Relaxed structures: amorphous SiO2/HfO2 with an oxide layer of 50% Sc and 50% Ti

Each slab has the added oxide between SiO2 below and HfO2 above. Learned potentials melted, quenched and relaxed it. DFT then relaxed only its middle, for up to 12 steps.

A slab (Hf24O110Sc4Si24Ti4), relaxed in r2SCAN:
166
Lattice="10.5 0 0 0 10.5 0 0 0 29" pbc="T T F"
O 3.919 6.022 5.443
O 6.755 5.609 5.452
O 9.316 6.219 5.46
O 10.026 8.776 5.459
O 8.464 3.611 5.627
O 1.366 6.71 5.625
O 8.96 0.891 5.841
Si 8.218 5.173 6.026
Si 10.4 7.28 6.027
O 2.693 2.35 6.139
Si 5.292 5.45 6.126
O 5.055 3.831 6.193
O 0.951 0.298 6.307
Si 9.948 10.167 6.309
Si 8.991 2.382 6.546
Si 2.692 6.386 6.477
O 4.995 1.237 6.834
Si 4.161 2.634 6.811
O 0.071 2.704 6.818
Si 1.38 1.749 6.905
O 3.12 7.67 7.371
O 5.299 9.043 7.445
O 5.401 6.365 7.493
O 2.547 5.173 7.57
O 8.339 5.241 7.645
O 10.437 7.407 7.658
O 9.418 9.768 7.807
O 8.08 2.36 7.9
Si 5.199 0.071 7.96
Si 4.609 7.704 8.028
O 3.86 3.095 8.333
O 1.715 1.569 8.468
O 6.625 0.3 8.667
Si 9.597 8.398 8.657
O 3.906 0.121 8.938
Si 3.162 4.442 8.898
O 8.208 7.57 8.926
Si 8.342 5.941 9.086
Si 7.393 1.64 9.163
Si 2.793 1.074 9.608
O 4.379 5.232 9.607
O 4.439 7.865 9.623
O 6.132 2.526 9.65
O 7.021 5.243 9.717
O 10.385 8.613 10.038
O 2.072 4.292 10.118
O 9.479 5.598 10.142
O 8.45 1.486 10.384
O 1.955 0.169 10.628
O 3.607 2.115 10.594
Si 5.689 5.159 10.556
Si 5.17 2.385 10.95
Ti 4.126 7.408 11.351
O 5.694 6.442 11.547
O 5.419 3.888 11.559
Si 1.9 4.905 11.647
O 2.653 6.355 11.63
Si 10.007 8.709 11.617
Si 8.992 0.957 11.827
Si 9.418 5.71 11.78
O 8.851 9.831 11.755
O 5.661 1.154 11.862
Si 1.391 0.263 12.127
O 0.082 1.242 12.06
O 0.356 5.063 12.073
O 9.517 7.297 12.185
O 4.08 8.979 12.221
O 0.856 9.211 12.429
O 8.138 5.133 12.57
O 2.424 3.998 12.921
Ti 5.184 10.238 12.927
O 8.193 1.547 13.099
O 2.469 0.687 13.227
O 6.621 9.299 13.27
Ti 6.481 5.202 13.678
O 4.82 6.041 13.815
O 6.065 3.539 14.148
O 9.632 9.097 14.375
O 5.02 0.73 14.531
Si 1.851 4.066 14.469
O 0.26 4.124 14.598
Ti 7.926 9.192 14.617
Hf 7.115 1.95 14.679
O 2.793 7.674 14.653
Sc 0.928 8.382 14.809
Si 3.77 6.445 14.988
Hf 3.086 0.952 15.15
O 7.342 5.734 15.199
O 2.659 5.241 15.278
O 2.32 2.78 15.411
O 7.619 0.193 15.661
Sc 9.384 4.946 15.703
O 0.219 6.659 15.738
O 1.849 9.992 15.713
O 8.133 3.06 15.927
O 7.431 8.183 15.985
O 4.701 6.637 16.275
Hf 6.538 6.617 17.067
O 3.414 0.961 17.151
O 0.256 4.596 17.337
O 5.667 4.63 17.423
Hf 1.315 6.566 17.432
O 0.301 8.576 17.411
O 5.395 8.72 17.37
O 6.155 1.353 17.479
Hf 6.984 9.882 17.493
O 0.77 1.364 17.596
Sc 1.842 3.168 17.669
Sc 7.044 3.24 17.705
O 8.193 5.286 17.736
Hf 1.853 10.041 17.793
O 2.675 8.02 18.027
O 2.671 5.201 18.131
O 7.791 7.957 18.408
O 8.666 10.39 18.54
Hf 4.601 1.292 18.876
O 3.345 2.902 18.924
O 8.591 2.909 18.947
Hf 9.914 1.392 19.029
Hf 4.435 4.689 18.956
Hf 9.63 4.675 18.992
Hf 4.392 8.455 19.005
Hf 9.578 8.522 18.962
O 0.148 6.593 19.229
O 5.378 6.595 19.285
O 3.283 10.188 19.27
O 5.791 3.079 19.5
O 0.58 3.167 19.487
O 0.521 10.092 19.513
O 5.861 10.087 19.458
O 4.581 1.349 21.112
O 9.831 1.354 21.11
O 4.585 4.85 21.113
O 9.834 4.856 21.111
O 9.838 8.348 21.113
O 4.587 8.355 21.115
O 1.856 1.349 21.306
O 7.105 1.35 21.309
O 1.86 4.85 21.308
O 7.109 4.851 21.307
O 1.865 8.349 21.306
O 7.112 8.348 21.308
Hf 0.742 3.1 21.593
Hf 5.991 3.101 21.596
Hf 0.744 6.601 21.597
Hf 5.995 6.599 21.597
Hf 0.744 10.098 21.593
Hf 5.992 10.098 21.597
Hf 3.327 1.348 22.695
Hf 8.576 1.35 22.694
Hf 3.327 4.847 22.696
Hf 8.579 4.85 22.696
Hf 3.33 8.348 22.698
Hf 8.581 8.349 22.697
O 2.178 3.097 23.122
O 4.618 3.099 23.065
O 7.428 3.102 23.123
O 9.869 3.102 23.062
O 2.181 6.6 23.126
O 4.622 6.597 23.066
O 7.432 6.599 23.125
O 9.873 6.6 23.068
O 2.18 10.098 23.122
O 4.622 10.101 23.07
O 7.431 10.098 23.123
O 9.871 10.102 23.061

A slab (Hf24O110Sc4Si24Ti4), relaxed in r2SCAN:
166
Lattice="10.5 0 0 0 10.5 0 0 0 29" pbc="T T F"
O 10.09 9.16 5.294
O 9.346 1.275 5.378
O 10.116 6.56 5.363
O 9.196 4.045 5.509
O 2.081 8.043 5.603
Si 0.441 7.893 5.875
O 7.469 5.895 6.044
Si 9.2 10.285 6.07
Si 9.087 5.543 6.155
O 4.703 9.292 6.194
O 7.614 9.796 6.166
Si 9.341 2.633 6.299
O 5.853 1.203 6.36
O 4.55 5.86 6.35
Si 3.198 8.731 6.675
Si 6.062 10.117 6.705
O 5.995 3.833 6.821
Si 6.083 5.442 6.817
O 0.166 2.857 7.201
Si 6.465 2.39 7.303
O 8.076 2.392 7.278
O 2.293 9.936 7.27
O 0.282 7.858 7.517
O 10.027 10.475 7.475
O 1.754 5.787 7.618
Si 3.392 6.002 7.552
O 9.614 5.577 7.731
O 3.493 7.612 7.828
Si 1.002 10.329 8.169
O 6.267 6.156 8.26
Si 0.398 6.431 8.327
O 6.15 9.936 8.322
O 3.85 4.76 8.521
Si 0.568 2.601 8.743
O 1.461 1.271 8.751
O 6.029 2.026 8.821
O 1.462 3.792 9.356
Si 6.318 0.539 9.475
O 9.696 2.442 9.588
O 0.965 9.556 9.602
Si 3.057 3.897 9.664
O 7.879 0.391 9.938
O 3.617 2.416 9.854
Si 6.343 6.209 9.912
O 0.25 6.773 9.911
O 4.881 6.787 10.283
O 5.087 0.277 10.501
O 7.427 7.309 10.484
Si 8.916 1.459 10.626
O 6.441 4.805 10.768
O 2.553 7.268 10.865
Si 3.958 1.339 11.029
O 3.243 4.726 11.032
Si 1.081 10.342 11.042
Si 3.733 6.249 11.249
Si 1.012 7.419 11.21
O 10.23 0.712 11.338
O 2.51 0.581 11.367
O 7.885 2.306 11.515
O 0.951 8.943 11.934
Si 7.688 7.695 12.072
O 4.764 2.18 12.154
Hf 6.377 3.403 12.202
O 8.586 8.982 12.525
O 8.483 6.346 12.602
O 0.657 6.605 12.567
O 6.198 7.871 12.71
O 4.135 6.301 12.798
Si 9.851 6.1 13.454
Si 4.81 7.632 13.487
O 3.643 8.744 13.463
O 7.818 3.563 13.664
O 10.178 4.572 13.815
O 5.423 3.935 14.102
Sc 1.784 8.622 14.087
O 8.8 1.116 14.221
Ti 8.891 9.883 14.249
Ti 9.532 2.973 14.554
O 1.088 10.345 14.581
O 9.818 7.168 14.692
O 7.34 8.964 14.836
O 5.029 7.154 15.027
Ti 7.068 4.296 15.15
O 0.527 2.273 15.277
O 7.393 6.038 15.312
O 3.02 1.562 15.368
Si 1.498 1.034 15.63
Hf 4.146 3.161 15.581
Ti 8.191 7.653 15.685
O 3.044 4.739 15.847
O 8.752 3.615 16.042
O 2.292 8.066 15.958
O 9.443 9.293 16.002
Hf 3.642 6.67 16.241
O 6.064 3.355 16.414
O 1.332 0.512 17.224
O 7.797 7.851 17.536
O 4.02 2.955 17.74
O 4.235 8.069 17.687
O 7.607 0.041 17.912
O 4.238 0.101 17.871
O 0.762 3.043 17.89
O 0.747 5.631 17.865
O 4.304 5.557 17.904
Sc 9.62 4.239 18.008
O 7.594 5.061 18.01
Hf 2.53 9.317 17.987
O 0.656 8.527 18.098
Hf 9.298 9.269 18.067
Sc 5.899 9.397 18.219
Sc 2.337 4.193 18.251
Hf 5.806 4.157 18.273
Hf 0.766 1.586 19.245
O 9.194 2.593 19.161
Hf 4.131 1.47 19.328
Hf 7.72 1.318 19.444
O 6.051 2.538 19.362
Hf 7.711 6.596 19.377
Hf 0.684 6.869 19.402
Hf 4.24 6.847 19.49
O 6.039 7.861 19.531
O 2.541 7.956 19.55
O 9.287 7.874 19.572
O 2.363 0.116 19.69
O 9.578 0.117 19.69
O 2.452 2.63 19.698
O 9.479 5.376 19.828
O 5.889 0.087 19.889
O 2.487 5.442 19.871
O 5.889 5.359 19.925
O 0.695 1.262 21.505
O 4.207 1.257 21.509
O 7.706 1.261 21.507
O 0.69 6.51 21.502
O 4.206 6.507 21.504
O 7.694 6.512 21.505
O 0.695 3.986 21.696
O 4.198 3.981 21.694
O 7.696 3.985 21.698
O 0.701 9.236 21.691
O 4.203 9.233 21.697
O 7.702 9.235 21.702
Hf 2.447 5.1 21.983
Hf 5.947 5.104 21.988
Hf 9.445 5.104 21.986
Hf 2.452 10.352 21.988
Hf 5.954 10.352 21.991
Hf 9.451 10.356 21.989
Hf 0.696 2.519 23.087
Hf 4.199 2.519 23.088
Hf 7.699 2.519 23.088
Hf 0.698 7.77 23.082
Hf 4.2 7.766 23.085
Hf 7.7 7.767 23.09
O 2.448 6.477 23.448
O 2.449 1.228 23.456
O 5.955 1.228 23.46
O 9.451 1.228 23.462
O 2.447 3.668 23.513
O 5.944 3.67 23.517
O 9.446 3.671 23.515
O 5.949 6.477 23.461
O 9.445 6.478 23.458
O 2.449 8.917 23.514
O 5.949 8.918 23.519
O 9.454 8.919 23.515

A slab (Hf24O110Sc4Si24Ti4), relaxed in r2SCAN:
166
Lattice="10.5 0 0 0 10.5 0 0 0 29" pbc="T T F"
O 8.869 8.301 5.408
O 10.175 5.834 5.529
O 0.759 0.532 5.665
O 0.396 3.266 5.711
O 6.502 7.397 5.655
O 6.655 10.052 5.658
O 6.299 2.237 5.794
O 8.28 4 5.809
O 0.887 8.255 5.97
Si 10.03 7.358 6.096
Si 7.415 8.677 6.052
Si 9.808 4.388 6.204
O 5.803 4.938 6.207
Si 6.811 3.659 6.401
Si 0.844 1.93 6.516
Si 6.358 0.833 6.639
Si 0.954 9.727 6.651
Si 6.037 6.415 6.85
O 2.39 1.992 7.079
O 2.43 9.941 7.319
O 4.859 0.7 7.355
O 7.738 0.859 7.538
O 4.779 7.23 7.492
O 10.222 1.77 7.715
O 9.678 7.114 7.659
O 7.6 8.695 7.694
O 10.159 9.803 7.673
Si 3.263 0.778 7.789
O 9.866 4.404 7.818
O 6.827 3.411 7.997
O 7.197 6.24 8.009
Si 9.21 0.554 8.185
Si 8.287 7.394 8.427
O 2.878 5.903 8.559
O 4.265 3.652 8.816
Si 3.914 7.117 8.835
Si 5.828 3.195 9.265
Si 10.489 4.23 9.281
O 3.038 8.398 9.31
O 3.307 0.981 9.361
O 1.565 3.814 9.351
Si 3.026 4.543 9.494
O 8.77 0.397 9.729
O 6.249 1.688 9.834
O 9.663 3.041 10.002
O 8.563 7.546 9.987
O 4.902 6.78 10.05
O 10.285 5.56 10.186
O 0.657 7.964 10.367
Si 7.466 0.867 10.589
O 6.215 4.118 10.554
Si 9.922 7.038 10.733
Si 2.131 8.526 10.674
Si 3.085 0.653 10.917
O 1.872 10.092 11.011
O 3.195 4.792 11.142
O 6.897 10.032 11.329
Si 9.264 2.962 11.563
O 4.357 10.402 11.562
O 8.088 1.856 11.739
O 2.832 2.021 11.662
Si 6.986 4.754 11.784
O 8.543 4.397 11.873
O 6.674 6.309 11.925
Sc 4.433 6.632 11.852
O 2.872 7.741 11.863
O 9.492 7.205 12.306
Si 5.648 10.052 12.427
O 0.091 2.804 12.451
Hf 1.916 3.557 12.535
O 1.026 5.401 12.966
Sc 7.555 7.722 13.148
O 5.576 8.533 13.051
O 6.403 4.225 13.286
O 6.039 0.585 13.552
Ti 10.285 6.235 13.842
O 8.438 5.841 14.193
Sc 6.455 2.283 14.329
O 2.165 2.923 14.376
Si 6.968 5.251 14.504
O 6.144 6.644 14.515
O 0.472 7.882 14.594
O 8.349 2.397 14.689
O 8.343 8.769 14.681
O 3.267 6.944 15.131
O 4.66 2.381 15.158
O 10.373 0.167 15.391
Hf 4.903 7.968 15.516
Si 3.193 2.774 15.612
O 0.406 5.636 15.593
O 3.741 9.582 15.627
Ti 9.808 9.076 15.666
Sc 9.796 2.042 15.817
O 6.772 4.404 15.804
Ti 1.64 7.083 15.854
O 3.235 4.27 16.285
O 2.821 1.681 16.856
O 0.785 3.078 17.039
O 1.225 8.373 17.129
O 5.779 9.09 17.134
O 5.059 6.665 17.193
Hf 3.973 0.027 17.296
O 8.914 3.76 17.297
O 8.711 1.214 17.365
O 5.653 1.145 17.469
O 8.856 6.237 17.475
O 8.936 9.028 17.45
Hf 0.07 4.949 17.569
O 1.988 6.033 17.609
Hf 7.268 4.889 17.702
O 5.374 4.14 17.848
Ti 3.78 5.068 17.778
Hf 7.315 10.369 17.86
O 3.593 8.964 18.636
Hf 1.767 2.408 18.775
Hf 9.04 2.458 18.947
Hf 2.009 7.614 18.897
Hf 8.742 7.629 18.893
Hf 5.379 7.824 18.875
Hf 5.365 2.504 18.979
O 3.312 3.754 19.003
O 7.271 3.559 19.206
O 3.638 1.181 19.299
O 0.197 3.849 19.296
O 7.023 6.398 19.262
O 0.127 6.786 19.327
O 7.121 8.921 19.288
O 0.212 1.187 19.375
O 3.713 6.489 19.402
O 7.194 1.11 19.453
O 1.89 2.345 21.032
O 5.393 2.34 21.031
O 8.898 2.344 21.036
O 1.893 7.596 21.044
O 5.395 7.591 21.041
O 8.901 7.593 21.04
O 1.897 5.068 21.24
O 5.393 5.064 21.23
O 8.898 5.067 21.235
O 1.897 10.315 21.232
O 5.398 10.313 21.226
O 8.901 10.316 21.23
Hf 0.149 0.935 21.518
Hf 3.648 0.93 21.512
Hf 7.149 0.931 21.515
Hf 0.147 6.184 21.528
Hf 3.646 6.182 21.527
Hf 7.146 6.181 21.521
Hf 1.895 3.593 22.622
Hf 5.394 3.593 22.617
Hf 8.896 3.595 22.622
Hf 1.898 8.849 22.627
Hf 5.399 8.847 22.622
Hf 8.9 8.847 22.622
O 0.145 2.302 22.992
O 3.643 2.3 22.983
O 7.145 2.3 22.988
O 7.142 4.742 23.045
O 0.147 7.554 23.002
O 3.648 7.554 22.998
O 7.151 7.551 22.992
O 0.149 9.998 23.05
O 3.651 9.996 23.045
O 7.149 9.993 23.043
O 0.145 4.744 23.054
O 3.647 4.741 23.055

A slab (Hf24O110Sc4Si24Ti4), relaxed in r2SCAN:
166
Lattice="10.5 0 0 0 10.5 0 0 0 29" pbc="T T F"
O 4.819 0.511 5.334
O 2.461 5.691 5.498
O 5.513 8.206 5.486
O 7.657 6.452 5.639
O 1.726 8.403 5.601
O 7.354 10.024 5.602
O 10.147 10.12 5.574
O 2.208 0.648 5.662
O 3.628 3.132 5.688
O 5.112 5.533 5.675
O 10.402 6.494 5.868
Si 5.764 9.775 5.929
Si 3.611 1.467 6.011
Si 3.704 4.766 6.101
Si 6.106 6.777 6.078
Si 1.471 6.856 6.136
Si 1.202 9.896 6.081
Si 8.765 9.824 6.419
Si 8.962 6.721 6.61
O 8.879 8.307 7.015
O 5.441 9.821 7.536
O 8.666 0.412 7.608
O 3.866 1.414 7.611
O 3.632 4.993 7.721
O 1.766 6.825 7.745
O 6.324 6.992 7.683
O 1.096 9.805 7.685
O 8.414 3.063 7.756
O 8.94 5.704 7.89
Si 5.03 0.634 8.428
Si 7.987 1.631 8.405
O 6.371 1.542 8.478
Si 3.048 6.274 8.566
Si 8.961 4.293 8.686
O 4.09 7.516 8.764
O 0.04 3.918 9.047
Si 1.307 10.444 9.114
O 1.031 1.484 9.181
Si 5.641 7.247 9.153
O 8.998 1.723 9.741
O 4.417 0.452 9.876
Si 10.459 2.507 9.949
O 7.981 4.256 9.941
O 5.854 5.849 9.943
O 2.539 5.677 9.988
O 6.002 8.436 10.234
O 1.715 9.549 10.279
O 8.213 6.711 10.567
Si 7.2 5.411 10.745
O 0.318 6.486 11.204
Si 1.926 6.204 11.397
Si 4.419 0.648 11.483
O 0.412 2.727 11.457
Si 9.402 7.185 11.54
O 9.575 8.816 11.512
O 2.685 7.527 11.821
O 5.824 1.324 11.935
Si 5.704 8.566 11.861
O 3.026 1.202 11.998
O 4.366 9.574 12.025
O 8.54 0.758 12.249
O 6.978 4.868 12.213
Sc 2.205 9.304 12.279
O 0.555 0.17 12.584
O 2.12 5.117 12.617
O 6.795 9.522 12.608
Si 9.577 10.042 12.571
O 5.676 7.223 12.666
Si 7.014 0.619 12.795
Sc 1.429 1.945 12.943
O 8.902 6.81 13.025
Sc 6.914 6.085 13.712
O 1.234 8.469 13.952
O 9.217 9.552 14.12
O 4.706 2.583 14.25
Si 1.916 4.942 14.22
O 7.091 1.157 14.34
O 2.022 3.326 14.498
O 0.34 5.344 14.562
Sc 10.12 7.413 14.584
O 9.667 2.417 14.73
O 2.375 0.608 14.765
O 7.392 4.089 14.837
Ti 9.295 4.123 15.098
O 3.011 5.685 15.162
Ti 6.137 2.747 15.263
O 8.33 6.555 15.346
Hf 8.938 0.574 15.437
O 5.62 6.409 15.462
O 3.558 8.205 15.621
Hf 3.324 2.149 15.704
Hf 1.917 9.327 15.665
Si 4.063 6.703 15.922
O 4.727 0.714 16.2
O 0.201 0.173 16.315
O 0.457 7.871 16.39
O 4.795 3.499 16.53
Ti 7.199 6.821 16.695
O 9.574 4.176 16.811
O 7.873 10.375 16.86
O 6.889 2.191 17.053
O 6.281 8.37 17.209
Hf 5.994 0.227 17.511
O 4.082 6.576 17.607
O 2.237 2.369 17.653
O 2.22 9.603 17.74
O 6.631 5.471 17.877
O 1.498 5.63 17.926
O 8.608 7.033 17.978
Hf 0.087 7.306 18.25
Hf 0.504 0.329 18.288
Hf 5.888 3.491 18.267
Hf 0.356 3.846 18.344
O 10.157 2.05 18.737
Ti 5.424 7.715 18.762
O 5.016 1.671 18.901
O 10.232 9.175 18.89
O 4.854 9.516 18.91
O 4.181 4.133 19.245
O 9.864 5.283 19.326
Hf 2.915 5.742 19.331
Hf 3.155 2.346 19.478
Hf 7.951 5.707 19.534
Hf 2.935 9.119 19.544
O 1.596 7.484 19.826
O 2.014 0.519 19.89
O 1.761 3.917 19.944
O 6.977 4.004 19.945
O 4.058 7.378 19.948
O 6.767 7.354 19.955
O 2.893 2.234 21.626
O 8.146 2.235 21.644
O 2.889 5.733 21.626
O 8.141 5.738 21.644
O 2.895 9.247 21.627
O 8.15 9.244 21.645
O 0.364 2.235 21.831
O 5.62 2.237 21.837
O 0.361 5.734 21.827
O 5.615 5.739 21.83
O 0.367 9.236 21.832
O 5.621 9.24 21.836
Hf 1.481 0.487 22.113
Hf 6.735 0.488 22.13
Hf 1.477 3.985 22.11
Hf 6.731 3.987 22.126
Hf 1.476 7.485 22.109
Hf 6.731 7.488 22.127
Hf 4.14 2.236 23.217
Hf 9.398 2.232 23.227
Hf 4.139 5.736 23.215
Hf 9.395 5.733 23.226
Hf 4.143 9.24 23.215
Hf 9.4 9.235 23.227
O 0.047 0.484 23.647
O 2.85 0.491 23.588
O 5.29 0.487 23.649
O 8.104 0.487 23.606
O 0.043 3.984 23.645
O 2.846 3.988 23.583
O 5.286 3.989 23.644
O 8.1 3.986 23.6
O 0.043 7.481 23.642
O 2.847 7.489 23.578
O 5.286 7.487 23.646
O 8.101 7.487 23.601

A slab (Hf24O110Sc4Si24Ti4), relaxed in r2SCAN:
166
Lattice="10.5 0 0 0 10.5 0 0 0 29" pbc="T T F"
O 3.032 5.545 5.385
O 1.016 7.548 5.419
O 3.666 2.724 5.462
O 10.329 9.98 5.61
O 8.821 7.913 5.686
O 4.324 0.111 5.846
O 6.169 8.656 5.81
O 1.853 0.997 5.993
O 6.963 6.157 6.05
O 3.54 8.05 6.048
O 9.912 2.078 6.106
Si 2.386 6.914 6.067
Si 10.304 8.427 6.088
Si 3.625 4.202 6.151
Si 3.38 1.358 6.313
Si 0.332 0.782 6.429
Si 7.364 7.682 6.354
Si 4.714 9.126 6.391
O 7.902 3.769 6.538
O 5.187 4.408 6.519
O 10.488 4.592 6.83
Si 6.7 4.818 6.896
Si 9.413 3.357 6.974
O 2.556 3.998 7.375
O 1.871 6.428 7.551
O 10.494 8.426 7.718
Si 1.29 4.928 7.786
O 3.558 1.579 7.92
O 0.295 0.471 8.032
O 7.48 7.823 7.953
O 4.841 9.188 7.992
O 9.469 2.91 8.534
O 6.757 5.049 8.507
Si 10.331 9.633 8.808
O 4.723 3.605 9.134
O 8.762 9.72 9.198
Si 4.109 2.108 9.308
O 0.784 4.77 9.268
Si 7.794 8.45 9.402
Si 5.149 9.804 9.481
O 5.275 0.975 9.667
Si 5.786 4.623 9.725
Si 10.114 3.777 9.802
O 6.474 9.105 10.041
O 0.673 9.241 10.094
O 4.911 5.855 10.279
O 2.95 2.115 10.43
O 8.354 7.297 10.39
O 4.021 9.39 10.523
O 9.107 4.772 10.572
O 0.47 2.893 10.856
O 6.515 3.703 10.884
O 2.667 4.583 11.181
Si 2.02 3.096 11.331
O 2.846 7.219 11.282
Si 3.68 5.823 11.381
Si 8.896 6.158 11.415
Si 6.297 2.376 11.743
Si 3.373 8.686 11.795
O 7.609 1.531 11.878
Sc 0.388 8.833 11.968
O 10.182 6.769 12.21
O 2.257 9.721 12.365
O 9.43 10.037 12.368
O 4.974 2.14 12.515
O 7.795 5.762 12.549
O 4.463 5.711 12.774
O 1.994 2.762 12.929
Si 8.661 0.805 12.972
O 4.123 8.388 13.226
O 9.619 1.987 13.479
O 6.56 7.984 13.813
O 1.184 8.08 13.893
O 7.652 0.153 14.092
Ti 5.211 6.746 14.062
Hf 3.584 2.326 14.183
Si 8.112 5.733 14.159
Ti 0.189 6.633 14.306
O 9.438 4.787 14.411
Sc 0.34 3.127 14.456
Hf 2.728 9.401 14.494
O 8.764 7.184 14.623
O 4.648 3.75 14.748
O 1.535 5.446 14.673
Ti 7.719 8.965 14.801
O 1.284 0.236 14.861
O 4.137 0.464 14.864
O 6.701 5.474 14.91
O 4.146 6.687 15.456
O 2.145 2.783 15.608
O 6.925 2.232 15.835
O 9.505 9.54 15.825
Si 0.141 0.194 15.986
O 10.053 1.741 16.107
O 0.322 7.09 16.149
O 6.517 9.251 16.12
Sc 5.864 3.976 16.215
Hf 2.271 6.386 16.341
O 2.629 8.514 16.294
Hf 5.603 0.668 16.423
O 4.573 2.25 17.054
Hf 8.41 2.219 17.233
O 1.492 4.816 17.427
O 4.297 4.801 17.447
Hf 2.855 3.22 17.465
O 0.756 10.156 17.454
O 7.898 4.076 17.56
Hf 10.118 8.249 17.701
O 4.545 9.882 17.656
O 7.078 0.873 17.943
O 8.214 8.765 18.01
Sc 6.127 8.394 18.07
Ti 3.121 8.833 18.173
O 1.59 7.332 18.356
O 6.575 6.49 18.552
O 1.959 2.054 18.714
O 9.624 6.568 18.722
O 4.228 7.475 18.669
O 9.467 1.383 18.848
Hf 8.065 5.262 19.196
Hf 0.872 0.59 19.337
Hf 0.931 5.534 19.257
Hf 4.756 5.56 19.262
Hf 8.114 10.304 19.328
O 2.456 9.706 19.612
O 2.842 4.648 19.68
O 9.983 9.437 19.72
O 6.278 4.31 19.788
O 9.872 4.295 19.751
O 6.4 9.376 19.781
O 1.058 0.28 21.396
O 4.565 0.282 21.391
O 8.068 0.276 21.4
O 1.054 5.527 21.396
O 4.564 5.527 21.392
O 8.06 5.526 21.396
O 1.058 3.003 21.584
O 4.561 3.006 21.585
O 8.059 2.998 21.585
O 1.063 8.255 21.587
O 4.566 8.257 21.576
O 8.069 8.252 21.587
Hf 2.809 4.123 21.878
Hf 6.312 4.123 21.879
Hf 9.808 4.122 21.878
Hf 2.815 9.374 21.874
Hf 6.319 9.375 21.874
Hf 9.815 9.375 21.885
Hf 1.061 1.538 22.977
Hf 4.563 1.54 22.974
Hf 8.061 1.538 22.98
Hf 1.059 6.789 22.976
Hf 4.562 6.792 22.969
Hf 8.062 6.787 22.978
O 2.817 0.25 23.341
O 6.313 0.251 23.343
O 2.81 5.502 23.342
O 6.313 5.501 23.348
O 9.81 5.498 23.348
O 9.816 0.249 23.357
O 2.81 2.691 23.405
O 6.31 2.692 23.409
O 9.809 2.69 23.405
O 2.816 7.941 23.399
O 6.31 7.942 23.399
O 9.812 7.94 23.412
